Relaxed structures from a DFT study of C on Si's site near the interface of nitrided SiO2 on the polar faces of 4H-SiC

They can include metastable forms and reference structures, such as a clean host or a free molecule. Learned potentials proposed many of the starting structures, and made any amorphous part.

A periodic cell (C84H3N13O62Si121, charge -2), relaxed in r2SCAN:
283
Lattice="11.0972 0 0 -0.4268 11.089 0 -0.4669 -0.38 26.8402" pbc="T T T"
C 7.971 0.719 0.557
C 2.011 2.078 0.727
C 3.27 7.306 0.716
C 0.193 7.968 0.701
C 10.112 2.958 0.808
C 6.323 6.532 0.773
N 4.986 1.396 0.934
C 1.197 5.078 0.874
N 8.362 8.804 0.898
N 5.389 9.582 0.876
N 10.529 10.991 0.908
N 7.075 3.626 0.974
N 4.173 4.303 0.983
N 9.234 5.844 1.007
N 2.432 10.269 0.951
Si 9.715 1.154 1.336
Si 5.011 7.87 1.307
Si 10.033 9.309 1.323
Si 7.088 10.022 1.278
Si 1.56 0.343 1.391
Si 6.66 1.924 1.374
Si 3.74 2.607 1.393
Si 0.746 3.354 1.449
Si 8.756 4.156 1.45
Si 8.034 7.093 1.425
Si 1.976 8.571 1.358
Si 4.122 10.776 1.387
Si 5.822 4.79 1.461
Si 2.924 5.531 1.453
Si -0.175 6.271 1.486
C 9.668 1.157 3.228
C 4.977 7.787 3.21
C 1.973 8.52 3.246
C 10.116 9.263 3.227
C 7.115 10.048 3.194
C 1.561 0.404 3.268
C 6.689 1.877 3.257
C 3.689 2.609 3.277
C 0.724 3.358 3.303
C 8.808 4.108 3.304
C 5.833 4.839 3.319
C 2.861 5.58 3.311
C -0.137 6.313 3.324
C 7.964 7.075 3.288
C 4.126 10.751 3.263
Si 6.263 0.159 3.897
Si 3.269 0.888 3.924
Si 0.286 1.634 3.924
Si 8.387 2.374 3.913
Si 5.395 3.1 3.941
Si 10.523 4.587 3.943
Si 7.534 5.345 3.942
Si 4.562 6.076 3.928
Si 1.572 6.808 3.934
Si 9.675 7.563 3.927
Si 6.684 8.315 3.878
Si 3.694 9.021 3.885
Si 0.712 9.771 3.916
Si 8.825 10.51 3.868
Si 2.427 3.844 3.953
C 6.271 0.151 5.782
C 3.284 0.88 5.802
C 0.29 1.642 5.8
C 8.389 2.371 5.794
C 5.388 3.093 5.832
C 2.417 3.845 5.821
C 10.516 4.604 5.795
C 7.524 5.343 5.812
C 4.558 6.073 5.803
C 1.57 6.816 5.811
C 9.671 7.573 5.802
C 6.68 8.3 5.775
C 3.701 9.011 5.775
C 0.727 9.781 5.815
C 8.827 10.505 5.761
Si 9.684 1.139 6.414
Si 8.809 4.109 6.421
Si 5.816 4.825 6.445
Si 2.85 5.57 6.437
Si -0.151 6.33 6.426
Si 7.963 7.068 6.427
Si 4.98 7.791 6.429
Si 10.117 9.296 6.434
Si 7.123 10.016 6.417
Si 4.144 10.729 6.424
Si 1.586 0.436 6.477
Si 6.685 1.867 6.451
Si 3.664 2.592 6.492
Si 0.704 3.37 6.5
Si 2.002 8.538 6.459
C 9.683 1.137 8.278
C 6.683 1.846 8.326
C 0.59 3.484 8.29
C 8.754 4.117 8.282
C 5.782 4.793 8.324
C 2.849 5.571 8.301
C -0.16 6.387 8.29
C 7.966 7.063 8.314
C 4.992 7.765 8.314
C 2.026 8.543 8.342
C 10.147 9.331 8.319
C 7.143 9.999 8.305
C 4.193 10.68 8.286
C 1.676 0.483 8.357
C 3.621 2.499 8.372
Si 10.079 2.894 8.837
Si -0.059 -0.008 8.939
Si 7.99 0.645 8.93
Si 7.087 3.579 8.929
Si 1.11 5.112 8.859
Si 9.257 5.82 8.915
Si 6.252 6.526 8.941
Si 0.309 8.073 8.944
Si 8.435 8.797 8.937
Si 5.441 9.479 8.936
Si 4.914 1.311 8.97
Si 4.052 4.267 8.954
Si 3.275 7.282 8.952
Si 2.484 10.339 8.987
C 2.62 1.51 9.149
C 2.155 1.97 10.551
C 10.081 2.83 10.689
C 1.173 5.115 10.724
C -0.083 -0.088 10.848
C 8.009 0.621 10.833
C 7.138 3.586 10.828
C 9.278 5.799 10.821
C 6.284 6.53 10.839
C 8.434 8.775 10.835
C 5.438 9.466 10.849
C 5.036 1.336 10.858
Si 0.805 3.268 10.928
C 4.143 4.306 10.864
C 3.296 7.256 10.866
C 0.295 8.024 10.86
C 2.458 10.193 10.891
Si 9.728 1.148 11.413
Si 6.724 1.857 11.437
Si 3.733 2.556 11.44
Si 8.878 4.051 11.4
Si -0.103 6.268 11.449
Si 8.004 7.038 11.422
Si 7.139 9.992 11.449
Si 1.639 0.374 11.481
Si 5.865 4.803 11.463
Si 2.844 5.526 11.463
Si 4.999 7.738 11.484
Si 2.005 8.478 11.486
Si 10.142 9.286 11.463
Si 4.164 10.708 11.47
C 0.812 3.255 12.718
C 9.75 1.157 13.322
C 6.717 1.867 13.319
C 8.93 4.033 13.325
C 8.018 7.041 13.296
C 7.136 9.993 13.348
C 3.72 2.581 13.363
C 5.925 4.813 13.39
C 2.844 5.482 13.414
C -0.104 6.229 13.414
C 4.99 7.704 13.418
C 1.989 8.458 13.387
C 10.136 9.296 13.388
C 4.166 10.688 13.373
C 1.624 0.39 13.492
Si 0.395 1.82 13.818
Si 2.236 3.704 13.808
Si -0.322 4.338 13.767
Si 6.283 0.144 13.947
Si 8.442 2.348 13.911
Si 7.691 5.308 13.903
Si 9.702 7.557 13.936
Si 3.707 8.96 13.935
Si 8.834 10.543 13.937
Si 3.359 0.867 14.005
Si 5.448 3.107 13.975
Si 4.569 5.943 14.037
Si 6.721 8.245 13.966
Si 1.585 6.701 14.067
Si 0.741 9.725 14.063
C 0.753 3.294 15.077
O 7.971 5.422 15.531
H 6.739 8.233 15.45
O 3.662 0.954 15.642
O 8.425 2.192 15.563
O 3.513 8.913 15.568
O 8.585 10.733 15.584
N 6.332 0.4 15.703
O 4.565 5.671 15.693
N 9.537 7.742 15.663
N 5.396 3.091 15.752
N 0.754 9.41 15.829
N 1.641 6.768 15.866
Si 7.956 0.756 16.181
H 0.71 3.293 16.165
Si 5.083 1.453 16.288
Si 2.148 8.411 16.281
Si 9.01 6.287 16.414
Si 5.021 4.483 16.714
O 10.374 5.411 16.723
Si -0.604 8.749 16.692
Si 0.624 6.235 17.177
O 6.122 5.161 17.719
O 8.244 6.742 17.741
O 0.039 7.662 17.736
O 7.956 0.876 17.77
O 3.923 3.924 17.826
O 2.597 8.4 17.821
O 9.767 9.657 17.833
O 4.928 1.511 17.915
Si 6.888 6.342 18.503
O 1.167 5.644 18.622
Si 4.004 2.58 18.738
O 5.981 7.679 18.674
O 0.284 0.632 18.817
O 2.52 1.974 18.95
Si 10.012 10.45 19.21
Si 7.636 0.385 19.26
Si 2.477 8.842 19.348
O 6.036 10.344 19.307
O 2.083 10.411 19.376
Si 1.726 0.728 19.555
Si 5.549 8.838 19.72
O 9.007 -0.256 19.791
O 7.433 5.82 19.931
Si 0.682 6.377 20.023
O 3.96 8.77 19.981
O 7.416 1.727 20.135
O 10.138 6.222 20.124
O 1.442 7.834 20.1
O 4.609 2.801 20.217
O -0.377 9.803 20.563
Si 8.798 5.525 20.748
O 8.919 3.895 20.858
O 6.238 8.458 21.128
O 1.414 0.865 21.156
Si 7.91 2.71 21.335
O 1.178 5.661 21.399
Si 5.114 2.619 21.737
Si 0.203 10.68 21.824
O 6.536 3.389 21.889
O 5.431 1.079 22.153
O 8.556 6.132 22.219
O 7.59 10.435 22.164
O 8.637 1.845 22.5
Si 6.599 9.211 22.494
O 10.515 0.06 22.762
O 3.976 3.126 22.752
O 1.252 9.92 22.799
Si 8.96 0.339 23.011
Si 1.276 5.791 23.004
O 5.298 9.812 23.233
O 7.326 8.164 23.441
Si 5.275 0.241 23.533
O 1.824 4.381 23.544
Si 7.718 6.609 23.495
O 2.323 6.935 23.453
O 6.384 5.708 23.673
O -0.116 6.129 23.74
O 3.712 0.234 23.862
Si 3.173 3.667 24.042
Si 2.025 10.374 24.162
O 8.615 0.018 24.574
O 4.573 7.325 24.671
O 6.139 0.865 24.77
O 4.188 4.688 24.775
Si 5.282 5.874 24.839
O 8.625 6.545 24.807
Si 2.977 7.535 24.799
O 2.565 9.073 24.926
O 1.494 0.15 25.12
O 2.634 2.539 25.064
Si 10.113 6.06 25.112
O -0.066 2.172 25.215
O 8.262 2.37 25.346
Si 7.594 0.87 25.533
O 9.962 4.475 25.457
Si 1.409 1.666 25.701
Si 9.72 2.92 25.84
O 2.522 6.719 26.128
O -0.304 7.165 26.121
O 6.107 5.887 26.215
H 0.781 4.704 26.624

A periodic cell (C84H3N13O62Si121, charge -1, net moment 1 μB), relaxed in r2SCAN:
283
Lattice="11.0972 0 0 -0.4268 11.089 0 -0.4669 -0.38 26.8402" pbc="T T T"
C 7.974 0.716 0.558
C 2.014 2.074 0.726
C 3.272 7.302 0.713
C 0.195 7.964 0.698
C 10.116 2.955 0.808
C 6.326 6.528 0.771
N 4.99 1.392 0.937
C 1.2 5.073 0.875
N 8.365 8.801 0.9
N 5.393 9.579 0.877
N 10.532 10.988 0.91
N 7.077 3.621 0.978
N 4.176 4.298 0.985
N 9.236 5.84 1.01
N 2.436 10.265 0.954
Si 9.718 1.151 1.33
Si 5.014 7.866 1.299
Si 10.036 9.306 1.317
Si 7.092 10.021 1.272
Si 1.563 0.341 1.383
Si 6.664 1.919 1.371
Si 3.743 2.603 1.385
Si 0.75 3.348 1.445
Si 8.76 4.152 1.444
Si 2.927 5.527 1.448
Si 8.037 7.09 1.419
Si 1.979 8.568 1.353
Si 4.125 10.772 1.38
Si 5.825 4.786 1.457
Si -0.173 6.267 1.48
C 9.672 1.153 3.228
C 4.98 7.784 3.209
C 1.976 8.517 3.248
C 10.118 9.26 3.228
C 7.118 10.044 3.195
C 1.565 0.4 3.267
C 6.691 1.873 3.26
C 3.693 2.605 3.276
C 0.728 3.353 3.305
C 8.811 4.105 3.303
C 5.836 4.835 3.32
C 2.864 5.576 3.31
C -0.135 6.309 3.322
C 7.966 7.071 3.288
C 4.129 10.747 3.262
Si 6.265 0.154 3.893
Si 3.274 0.883 3.913
Si 0.29 1.628 3.918
Si 8.392 2.371 3.906
Si 5.398 3.097 3.934
Si 2.431 3.839 3.946
Si 10.526 4.583 3.936
Si 7.537 5.342 3.937
Si 4.565 6.073 3.922
Si 1.574 6.802 3.925
Si 9.677 7.559 3.921
Si 6.686 8.311 3.872
Si 3.698 9.018 3.879
Si 0.714 9.768 3.909
Si 8.827 10.506 3.863
C 6.27 0.147 5.787
C 3.288 0.877 5.798
C 0.296 1.635 5.804
C 8.396 2.369 5.792
C 5.39 3.091 5.834
C 2.422 3.839 5.823
C 10.519 4.6 5.791
C 7.527 5.34 5.811
C 4.56 6.071 5.802
C 1.571 6.808 5.808
C 9.674 7.569 5.801
C 6.682 8.297 5.775
C 3.704 9.011 5.779
C 0.73 9.78 5.818
C 8.829 10.502 5.761
Si 9.687 1.134 6.408
Si 6.694 1.868 6.431
Si 8.813 4.108 6.416
Si 5.821 4.825 6.439
Si 2.854 5.567 6.43
Si -0.15 6.325 6.42
Si 7.965 7.065 6.423
Si 4.984 7.788 6.424
Si 2.001 8.527 6.437
Si 10.116 9.291 6.429
Si 7.126 10.011 6.412
Si 4.141 10.731 6.423
Si 1.595 0.433 6.465
Si 3.667 2.585 6.477
Si 0.703 3.37 6.487
C 9.695 1.135 8.277
C 6.703 1.857 8.312
C 0.601 3.473 8.281
C 8.764 4.115 8.28
C 5.784 4.792 8.322
C 2.851 5.56 8.298
C -0.159 6.375 8.288
C 7.967 7.062 8.313
C 4.989 7.77 8.313
C 2.014 8.518 8.327
C 10.149 9.329 8.317
C 7.138 10.002 8.304
C 4.169 10.701 8.312
C 1.711 0.499 8.381
C 3.607 2.472 8.389
Si 10.085 2.893 8.839
Si 8.002 0.639 8.933
Si 7.099 3.594 8.932
Si 1.111 5.106 8.862
Si 9.256 5.819 8.918
Si 6.253 6.53 8.943
Si 0.292 8.057 8.948
Si 8.431 8.795 8.939
Si 5.439 9.481 8.946
Si -0.063 -0.017 8.951
Si 5.004 1.331 8.953
Si 4.061 4.274 8.964
Si 3.282 7.267 8.956
Si 2.467 10.233 8.969
C 2.413 1.717 9.061
C 2.13 1.995 10.549
C 10.081 2.832 10.692
C 1.171 5.116 10.727
C -0.088 -0.09 10.849
C 8.007 0.624 10.832
C 5.029 1.338 10.842
C 7.138 3.588 10.827
C 9.277 5.8 10.823
C 6.283 6.533 10.839
C 8.431 8.776 10.835
C 5.436 9.468 10.85
C 4.145 4.312 10.865
C 3.293 7.257 10.864
C 0.293 8.023 10.858
C 2.456 10.198 10.874
Si 0.785 3.288 10.97
Si 9.725 1.151 11.422
Si 6.723 1.861 11.441
Si 3.729 2.567 11.432
Si 8.877 4.055 11.41
Si 8.002 7.04 11.428
Si 1.629 0.377 11.472
Si 5.867 4.809 11.47
Si 2.841 5.528 11.473
Si -0.107 6.27 11.46
Si 4.998 7.738 11.49
Si 2.001 8.478 11.488
Si 10.136 9.284 11.47
Si 7.138 9.993 11.454
Si 4.164 10.707 11.469
C 0.802 3.264 12.742
C 9.746 1.159 13.325
C 6.71 1.87 13.314
C 3.713 2.583 13.349
C 8.926 4.036 13.331
C 8.015 7.045 13.298
C 7.132 9.996 13.347
C 5.922 4.816 13.39
C 2.841 5.485 13.416
C -0.107 6.232 13.419
C 4.986 7.707 13.418
C 1.987 8.464 13.379
C 10.132 9.299 13.387
C 4.162 10.692 13.363
C 1.622 0.395 13.475
Si 0.39 1.821 13.829
Si 2.235 3.709 13.821
Si -0.329 4.345 13.79
Si 6.278 0.147 13.949
Si 8.435 2.35 13.917
Si 7.688 5.313 13.911
Si 9.698 7.562 13.944
Si 3.703 8.965 13.934
Si 8.828 10.545 13.942
Si 3.355 0.87 13.999
Si 5.442 3.111 13.976
Si 4.567 5.946 14.044
Si 6.718 8.248 13.97
Si 1.582 6.707 14.074
Si 0.738 9.728 14.062
C 0.754 3.291 15.094
O 7.972 5.429 15.533
H 6.732 8.24 15.453
O 3.655 0.957 15.631
O 8.414 2.191 15.563
O 3.507 8.924 15.562
O 8.578 10.736 15.584
N 6.323 0.403 15.699
N 5.385 3.094 15.746
O 4.562 5.674 15.694
N 9.53 7.752 15.664
N 0.752 9.418 15.821
N 1.643 6.778 15.864
Si 7.947 0.755 16.189
H 0.716 3.287 16.182
Si 5.073 1.456 16.289
Si 2.147 8.421 16.287
Si 9.008 6.296 16.421
Si 5.02 4.487 16.721
O 10.376 5.421 16.714
Si -0.606 8.76 16.694
Si 0.625 6.242 17.179
O 6.128 5.163 17.713
O 8.241 6.751 17.744
O 0.041 7.671 17.729
O 7.943 0.875 17.773
O 3.924 3.925 17.827
O 2.599 8.409 17.821
O 9.771 9.67 17.83
O 4.919 1.512 17.911
Si 6.887 6.343 18.51
O 1.168 5.649 18.618
Si 4.001 2.583 18.744
O 5.975 7.676 18.679
O 0.283 0.64 18.824
O 2.518 1.98 18.955
Si 10.013 10.457 19.215
Si 7.631 0.383 19.268
O 6.032 10.342 19.31
Si 2.476 8.847 19.353
O 2.081 10.415 19.374
Si 1.725 0.733 19.562
Si 5.546 8.836 19.728
O 9.004 -0.258 19.79
O 7.437 5.814 19.931
Si 0.685 6.377 20.026
O 3.957 8.77 19.986
O 7.416 1.727 20.139
O 10.141 6.218 20.122
O 1.438 7.836 20.097
O 4.616 2.801 20.218
O -0.376 9.805 20.563
Si 8.802 5.522 20.751
O 8.923 3.892 20.862
O 6.237 8.455 21.133
O 1.417 0.863 21.164
Si 7.913 2.709 21.34
O 1.186 5.66 21.398
Si 5.118 2.618 21.74
Si 0.205 10.677 21.828
O 6.539 3.387 21.894
O 5.431 1.077 22.155
O 8.56 6.132 22.22
O 7.591 10.433 22.165
O 8.641 1.843 22.504
Si 6.601 9.21 22.498
O 10.518 0.056 22.767
O 3.978 3.126 22.753
O 1.255 9.914 22.802
Si 8.963 0.336 23.01
Si 1.283 5.789 23.004
O 5.3 9.81 23.24
O 7.328 8.163 23.445
Si 5.275 0.239 23.534
O 1.824 4.378 23.548
Si 7.72 6.609 23.494
O 2.333 6.93 23.454
O 6.386 5.708 23.674
O -0.11 6.131 23.739
O 3.713 0.231 23.868
Si 3.176 3.666 24.041
Si 2.027 10.368 24.163
O 8.617 0.018 24.576
O 4.577 7.324 24.691
O 6.137 0.865 24.774
O 4.19 4.686 24.78
Si 5.286 5.869 24.839
O 8.627 6.542 24.809
Si 2.98 7.531 24.801
O 2.564 9.069 24.933
O 1.496 0.144 25.125
O 2.638 2.537 25.067
Si 10.116 6.06 25.106
O -0.064 2.169 25.216
O 8.262 2.372 25.351
Si 7.594 0.87 25.526
O 9.969 4.476 25.462
Si 1.413 1.663 25.695
Si 9.724 2.919 25.834
O 2.518 6.715 26.131
O -0.302 7.162 26.122
O 6.114 5.874 26.218
H 0.783 4.698 26.625

A periodic cell (C84H3N13O62Si121, charge +1, net moment 1 μB), relaxed in r2SCAN:
283
Lattice="11.0972 0 0 -0.4268 11.089 0 -0.4669 -0.38 26.8402" pbc="T T T"
C 7.976 0.713 0.553
C 2.016 2.071 0.719
C 3.274 7.299 0.703
C 0.198 7.961 0.691
C 10.119 2.951 0.802
C 6.332 6.522 0.763
N 4.994 1.388 0.933
C 1.204 5.069 0.872
N 8.368 8.798 0.9
N 5.397 9.577 0.873
N 10.534 10.984 0.908
N 7.081 3.617 0.981
N 4.181 4.295 0.984
N 9.239 5.835 1.014
N 2.439 10.262 0.952
Si 9.718 1.149 1.311
Si 5.018 7.862 1.278
Si 1.982 8.564 1.338
Si 10.039 9.302 1.301
Si 7.095 10.02 1.256
Si 1.567 0.337 1.361
Si 6.669 1.913 1.356
Si 3.745 2.599 1.363
Si 0.753 3.343 1.427
Si 8.764 4.146 1.43
Si 5.829 4.784 1.444
Si 2.933 5.526 1.431
Si 8.039 7.087 1.407
Si 4.13 10.768 1.361
Si -0.169 6.263 1.465
C 9.673 1.148 3.223
C 4.984 7.781 3.202
C 1.98 8.514 3.245
C 10.121 9.256 3.225
C 7.12 10.04 3.191
C 1.569 0.394 3.257
C 6.694 1.869 3.258
C 3.698 2.6 3.266
C 0.732 3.347 3.301
C 8.815 4.1 3.302
C 5.84 4.831 3.318
C 2.869 5.574 3.305
C -0.131 6.305 3.32
C 7.97 7.068 3.286
C 4.134 10.742 3.254
Si 8.828 10.5 3.848
Si 6.268 0.149 3.878
Si 3.279 0.878 3.885
Si 0.291 1.617 3.887
Si 8.393 2.366 3.891
Si 5.401 3.094 3.916
Si 2.442 3.838 3.915
Si 10.529 4.58 3.911
Si 7.54 5.34 3.924
Si 4.571 6.073 3.907
Si 1.579 6.801 3.91
Si 9.679 7.556 3.908
Si 6.689 8.308 3.859
Si 3.702 9.014 3.862
Si 0.716 9.764 3.89
C 6.271 0.143 5.785
C 3.292 0.872 5.783
C 0.295 1.625 5.792
C 8.396 2.364 5.79
C 5.388 3.089 5.832
C 2.431 3.84 5.811
C 10.518 4.6 5.79
C 7.531 5.335 5.81
C 4.565 6.071 5.798
C 1.575 6.808 5.806
C 9.678 7.565 5.8
C 6.685 8.293 5.772
C 3.706 9.009 5.776
C 0.731 9.782 5.817
C 8.83 10.497 5.758
Si 1.605 0.431 6.428
Si 9.68 1.124 6.391
Si 6.69 1.864 6.415
Si 3.669 2.575 6.439
Si 0.71 3.362 6.383
Si 8.809 4.101 6.401
Si 5.823 4.826 6.427
Si 2.863 5.574 6.412
Si -0.144 6.329 6.405
Si 7.967 7.063 6.415
Si 4.988 7.788 6.413
Si 2.004 8.531 6.421
Si 10.116 9.288 6.418
Si 7.126 10.006 6.402
Si 4.145 10.726 6.403
C 0.547 3.524 8.21
C 9.689 1.122 8.273
C 6.685 1.867 8.308
C 8.781 4.112 8.276
C 5.792 4.794 8.319
C 2.863 5.566 8.294
C -0.156 6.358 8.284
C 7.971 7.058 8.312
C 4.99 7.775 8.31
C 2.003 8.535 8.322
C 10.148 9.321 8.315
C 7.132 10 8.301
C 4.156 10.712 8.31
C 1.693 0.57 8.381
C 3.532 2.487 8.387
Si 7.985 0.626 8.94
Si 10.04 2.857 8.859
Si 7.1 3.597 8.94
Si 1.145 5.152 8.884
Si 9.254 5.821 8.929
Si 6.256 6.537 8.948
Si 8.424 8.792 8.944
Si 5.439 9.48 8.95
Si -0.086 -0.037 8.972
Si 5.012 1.319 8.965
C 2.36 1.769 9.043
Si 4.081 4.299 8.985
Si 3.294 7.284 8.962
Si 0.289 8.056 8.956
Si 2.479 10.225 8.983
C 2.124 2.002 10.519
C 10.092 2.826 10.698
C 1.178 5.106 10.734
C 8 0.627 10.833
C 5.017 1.347 10.839
C 7.143 3.591 10.829
C 9.278 5.799 10.828
C 6.282 6.538 10.841
C 8.426 8.777 10.836
C 5.428 9.475 10.849
C -0.101 -0.098 10.855
C 4.153 4.327 10.87
C 3.29 7.263 10.864
C 0.29 8.018 10.861
C 2.447 10.21 10.872
Si 0.762 3.311 11.039
Si 9.715 1.141 11.444
Si 3.738 2.594 11.439
Si 8.875 4.061 11.429
Si 7.999 7.043 11.44
Si 1.603 0.367 11.484
Si 6.721 1.867 11.452
Si 5.879 4.82 11.488
Si 2.851 5.538 11.497
Si -0.114 6.272 11.482
Si 4.998 7.743 11.503
Si 1.995 8.478 11.499
Si 10.125 9.273 11.487
Si 7.133 9.992 11.466
Si 4.162 10.71 11.483
C 0.806 3.26 12.779
C 9.742 1.159 13.334
C 6.704 1.872 13.315
C 3.704 2.585 13.341
C 8.927 4.033 13.338
C 8.013 7.046 13.302
C 7.126 9.998 13.35
C 5.923 4.82 13.395
C 2.841 5.488 13.423
C -0.105 6.231 13.425
C 4.984 7.71 13.421
C 1.985 8.468 13.376
C 10.127 9.299 13.39
C 4.158 10.696 13.361
C 1.618 0.4 13.465
Si 2.239 3.714 13.849
Si -0.335 4.351 13.823
Si 0.384 1.816 13.857
Si 8.428 2.349 13.931
Si 7.688 5.317 13.926
Si 3.7 8.967 13.942
Si 6.275 0.149 13.961
Si 3.354 0.871 14.002
Si 5.442 3.116 13.989
Si 9.693 7.564 13.962
Si 6.716 8.25 13.983
Si 8.82 10.542 13.957
Si 4.569 5.951 14.061
Si 1.583 6.714 14.092
Si 0.734 9.723 14.072
C 0.755 3.287 15.117
O 7.981 5.43 15.536
H 6.727 8.244 15.463
O 3.647 0.964 15.624
O 8.407 2.189 15.568
O 3.501 8.935 15.562
O 8.568 10.738 15.588
N 6.315 0.408 15.699
N 5.373 3.098 15.744
O 4.558 5.674 15.697
N 9.523 7.76 15.669
N 0.751 9.421 15.817
N 1.647 6.785 15.864
Si 7.938 0.755 16.209
H 0.715 3.284 16.204
Si 5.064 1.459 16.301
Si 2.147 8.428 16.305
Si 9.01 6.3 16.437
Si 5.019 4.491 16.738
O 10.385 5.427 16.696
Si -0.611 8.769 16.704
Si 0.629 6.245 17.19
O 6.137 5.168 17.707
O 0.045 7.676 17.722
O 7.928 0.876 17.784
O 3.92 3.926 17.829
O 8.24 6.756 17.751
O 2.603 8.409 17.829
O 9.772 9.683 17.828
O 4.91 1.517 17.913
Si 6.887 6.345 18.526
O 1.172 5.65 18.617
O 5.972 7.675 18.683
O 0.28 0.645 18.831
Si 3.996 2.587 18.76
O 2.515 1.982 18.96
Si 10.014 10.461 19.225
Si 7.625 0.379 19.288
O 6.025 10.341 19.314
Si 2.476 8.849 19.367
O 2.078 10.415 19.364
Si 1.724 0.733 19.571
Si 5.545 8.834 19.738
O 9 -0.269 19.791
O 7.442 5.807 19.935
Si 0.689 6.371 20.036
O 3.956 8.768 19.997
O 10.148 6.211 20.119
O 1.435 7.833 20.095
O 7.419 1.726 20.151
O 4.623 2.808 20.221
O -0.373 9.801 20.564
Si 8.809 5.518 20.757
O 8.929 3.89 20.87
O 6.243 8.451 21.137
O 1.425 0.855 21.172
Si 7.919 2.71 21.351
O 1.198 5.651 21.4
Si 5.124 2.62 21.746
Si 0.209 10.669 21.833
O 6.545 3.386 21.906
O 5.427 1.076 22.156
O 8.569 6.137 22.222
O 7.588 10.436 22.169
O 8.649 1.843 22.514
Si 6.603 9.209 22.502
O 10.524 0.047 22.772
O 3.981 3.13 22.755
O 1.257 9.901 22.806
Si 8.97 0.333 23.008
Si 1.295 5.784 23.004
O 5.298 9.806 23.242
Si 5.271 0.235 23.53
Si 7.723 6.614 23.492
O 2.353 6.921 23.451
O 7.332 8.168 23.454
O 1.824 4.375 23.563
O 6.388 5.712 23.672
O -0.098 6.138 23.737
O 3.712 0.225 23.877
Si 3.182 3.666 24.043
Si 2.029 10.358 24.163
O 8.626 0.019 24.58
O 4.585 7.322 24.728
O 6.134 0.862 24.776
O 4.194 4.684 24.792
Si 5.293 5.864 24.838
O 8.628 6.539 24.811
Si 2.986 7.527 24.8
O 2.562 9.061 24.945
O 1.498 0.134 25.132
O 2.647 2.536 25.075
Si 10.12 6.061 25.092
O -0.063 2.166 25.212
O 8.257 2.378 25.355
Si 7.594 0.872 25.509
O 9.978 4.479 25.469
Si 1.416 1.658 25.677
Si 9.725 2.921 25.818
O 2.508 6.707 26.131
O -0.299 7.157 26.124
O 6.129 5.853 26.219
H 0.783 4.694 26.622
